Relaxed crystal structures

RhOSe (R-3m), relaxed in r2SCAN+rVV10:
{"group": "R-3m", "cell": {"a": 3.153, "c": 31.248}, "sites": [["Rh", "3a", 0, 0, 0], ["Rh", "3b", 0, 0, 0.5], ["O", "6c", 0, 0, 0.1381], ["Se", "6c", 0, 0, 0.2793]]}

RhOSe (P-3m1), relaxed in r2SCAN+rVV10:
{"group": "P-3m1", "cell": {"a": 3.475, "c": 9.387}, "sites": [["Se", "2c", 0, 0, 0.1977], ["Rh", "2d", "1/3", "2/3", 0.3418], ["O", "2d", "2/3", "1/3", 0.4255]]}

RhOSe (P21/c), relaxed in r2SCAN+rVV10:
{"group": "P2_1/c", "cell": {"a": 6.78, "b": 4.678, "c": 6.457, "beta": 123.6}, "sites": [["Rh", "4e", 0.2182, -0.0233, -0.0199], ["O", "4e", -0.061, 0.2403, -0.1411], ["Se", "4e", 0.4223, 0.2856, -0.1392]]}

RhOSe (F-43m), relaxed in r2SCAN+rVV10:
{"group": "F-43m", "cell": {"a": 9.328}, "sites": [["Rh", "16e", 0.6114, 0.6114, 0.6114], ["O", "16e", 0.3919, 0.3919, 0.3919], ["Se", "16e", 0.8718, 0.8718, 0.8718]]}

RhSe2 (Fd-3m), relaxed in r2SCAN+rVV10:
{"group": "Fd-3m", "origin": 2, "cell": {"a": 9.992}, "sites": [["Rh", "16d", 0.5, 0.5, 0.5], ["Se", "32e", 0.2522, 0.2522, 0.2522]]}

RhOSe (Iba2), relaxed in r2SCAN+rVV10:
{"group": "Iba2", "cell": {"a": 6.147, "b": 18.001, "c": 6.157}, "sites": [["Rh", "4a", 0, 0, 0], ["Rh", "4b", 0, 0.5, 0.7583], ["Rh", "8c", 0.2696, 0.1709, 0.0955], ["O", "8c", 0.1949, -0.0012, 0.252], ["O", "8c", 0.4855, 0.0729, 0.0133], ["Se", "8c", 0.9011, 0.1325, 0.9699], ["Se", "8c", 0.3618, 0.2087, 0.7217]]}

RhOSe (Iba2), relaxed in r2SCAN+rVV10:
{"group": "Iba2", "cell": {"a": 6.199, "b": 54.531, "c": 6.128}, "sites": [["Rh", "4a", 0, 0, 0.25], ["Rh", "4b", 0, 0.5, 0.5012], ["O", "8c", 0.3069, 0, 0.2509], ["O", "8c", 0.004, 0.0224, -0.0005], ["Rh", "8c", -0.0052, 0.0585, -0.004], ["Rh", "8c", 0.5021, 0.0588, 0.2506], ["O", "8c", 0.1957, 0.0582, 0.2458], ["O", "8c", 0.8063, 0.0584, 0.2483], ["O", "8c", 0.4957, 0.0358, 0.0006], ["O", "8c", 0.4832, 0.0828, 0.0052], ["Rh", "8c", 0.2749, 0.1152, 0.0857], ["Se", "8c", 0.9161, 0.1022, 0.9612], ["Se", "8c", 0.3628, 0.1271, 0.7166], ["Rh", "8c", 0.7545, 0.168, 0.0963], ["Se", "8c", 0.8628, 0.1551, 0.71], ["Se", "8c", 0.3746, 0.1816, 0.9723], ["Rh", "8c", 0.2483, 0.2226, 0.0989], ["Se", "8c", 0.8732, 0.2096, 0.9765], ["Se", "8c", 0.3754, 0.2359, 0.7217]]}

RhOSe (P-1), relaxed in r2SCAN+rVV10:
{"group": "P-1", "cell": {"a": 6.265, "b": 6.204, "c": 27.796, "alpha": 90.92, "beta": 82.97, "gamma": 90}, "sites": [["Rh", "2i", 0.0005, 0.2495, 0], ["Rh", "1d", 0.5, 0, 0], ["Rh", "1e", 0.5, 0.5, 0], ["O", "2i", 0.3079, 0.2499, -0.0002], ["O", "2i", 0.3075, 0.7501, -0.0002], ["O", "2i", 0.982, 1.0029, 0.0438], ["O", "2i", 0.971, 0.5027, 0.0439], ["O", "2i", 0.4561, 1.0047, 0.0706], ["O", "2i", 0.464, 0.5051, 0.0705], ["Rh", "2i", 0.9317, 0.9999, 0.1147], ["Rh", "2i", 0.9401, 0.4999, 0.1145], ["Rh", "2i", 0.4383, 0.2582, 0.1155], ["Rh", "2i", 0.4331, 0.7574, 0.1155], ["O", "2i", 0.1326, 0.2519, 0.1136], ["O", "2i", 0.128, 0.7524, 0.1157], ["O", "2i", 0.7432, 0.2526, 0.1157], ["O", "2i", 0.7409, 0.7524, 0.1134], ["O", "2i", 0.3898, 1.0187, 0.1618], ["O", "2i", 0.4354, 0.5164, 0.1612], ["Se", "2i", 0.9884, 0.4389, 0.2042], ["Se", "2i", 0.8152, 0.9419, 0.2038], ["Rh", "2i", 0.1581, 0.0785, 0.2231], ["Rh", "2i", 0.6267, 0.5794, 0.2211], ["Se", "2i", 0.4218, 0.2968, 0.2596], ["Se", "2i", 0.3212, 0.7921, 0.2575], ["Rh", "2i", 0.0926, 0.5072, 0.291], ["Rh", "2i", 0.6084, -0.0012, 0.2912], ["Se", "2i", 0.9596, 0.1343, 0.3084], ["Se", "2i", 0.7233, 0.6307, 0.3045], ["Se", "2i", 0.1785, 0.6117, 0.3696], ["Se", "2i", 0.4441, 0.103, 0.3703], ["Rh", "2i", 0.0586, -0.0064, 0.3926], ["Se", "2i", 0.9353, 0.3768, 0.4178], ["Se", "2i", 0.6645, 0.8891, 0.4172], ["Se", "2i", 0.133, 0.8804, 0.4743], ["Se", "2i", 0.3951, 0.3814, 0.4768], ["Rh", "1g", 0, 0.5, 0.5], ["Rh", "1f", 0.5, 0, 0.5]]}

RhOSe (C2/c), relaxed in r2SCAN+rVV10:
{"group": "C2/c", "cell": {"a": 55.403, "b": 6.183, "c": 6.216, "beta": 98.2}, "sites": [["Rh", "4e", 0, 0.0002, 0.25], ["Rh", "4b", 0, 0.5, 0], ["O", "4e", 0, 0.3082, 0.25], ["O", "4e", 0, 0.692, 0.25], ["O", "8f", 0.0221, 0.0038, 0.0275], ["O", "8f", 0.0355, 0.496, 0.0457], ["Rh", "8f", 0.0579, 0.9946, 0.0685], ["Rh", "8f", 0.0581, 0.5024, 0.3244], ["O", "8f", 0.0575, 0.1946, 0.318], ["O", "8f", 0.0581, 0.8079, 0.3215], ["O", "8f", 0.0816, 0.4831, 0.1097], ["Se", "8f", 0.1016, 0.0928, 0.5795], ["Rh", "8f", 0.1136, 0.2681, 0.2212], ["Se", "8f", 0.125, 0.3669, 0.8736], ["Se", "8f", 0.1554, 0.1277, 0.2984], ["Rh", "8f", 0.1673, 0.2472, 0.9446], ["Se", "8f", 0.1794, 0.3807, 0.5941], ["Se", "8f", 0.2108, 0.1195, 1.0003], ["Rh", "8f", 0.2227, 0.2527, 0.6501], ["Se", "8f", 0.234, 0.3767, 0.2957]]}

RhOSe (P21/c), relaxed in r2SCAN+rVV10:
{"group": "P2_1/c", "cell": {"a": 7.068, "b": 5.449, "c": 5.798, "beta": 130.51}, "sites": [["Rh", "4e", 0.2374, -0.0107, -0.0069], ["O", "4e", 0.1569, -0.0977, 0.3181], ["Se", "4e", 0.6745, -0.1005, 0.333]]}

RhOSe (P-3), relaxed in r2SCAN+rVV10:
{"group": "P-3", "cell": {"a": 6.124, "c": 34.986}, "sites": [["Rh", "1a", 0, 0, 0], ["Rh", "3e", 0.5, 0, 0], ["O", "2d", "1/3", "2/3", 0.0273], ["O", "6g", 0.3324, 0.1656, 0.027], ["Se", "6g", 0.66, -0.0129, 0.1023], ["Rh", "2c", 0, 0, 0.142], ["Rh", "2d", "1/3", "2/3", 0.1461], ["Rh", "2d", "2/3", "1/3", 0.1379], ["Se", "6g", 0.3404, 0.0132, 0.1819], ["O", "2d", "2/3", "1/3", 0.2577], ["O", "6g", 0.6675, 0.8343, 0.2576], ["Rh", "2c", 0, 0, 0.2846], ["Rh", "6g", 0.4998, -0.0007, 0.2846], ["O", "2d", "1/3", "2/3", 0.3122], ["O", "6g", 0.3327, 0.1656, 0.3115], ["Se", "6g", 0.6645, -0.0024, 0.3875], ["Rh", "2c", 0, 0, 0.4261], ["Rh", "2d", "1/3", "2/3", 0.4271], ["Rh", "2d", "2/3", "1/3", 0.426], ["Se", "6g", 0.3332, 0.0009, 0.4668]]}

RhO2 (P-3m1), relaxed in r2SCAN+rVV10:
{"group": "P-3m1", "cell": {"a": 3.043, "c": 4.143}, "sites": [["Rh", "1a", 0, 0, 0], ["O", "2d", "1/3", "2/3", 0.2247]]}

RhOSe (Pnma), relaxed in r2SCAN+rVV10:
{"group": "Pnma", "cell": {"a": 6.673, "b": 3.395, "c": 16.113}, "sites": [["Rh", "4c", 0.0417, 0.25, 0.098], ["Rh", "4c", 0.3313, 0.25, 0.7633], ["O", "4c", 0.0623, 0.25, 0.8236], ["O", "4c", 0.2738, 0.25, 0.1895], ["Se", "4c", 0.0364, 0.25, 0.3464], ["Se", "4c", 0.3039, 0.25, 0.516]]}
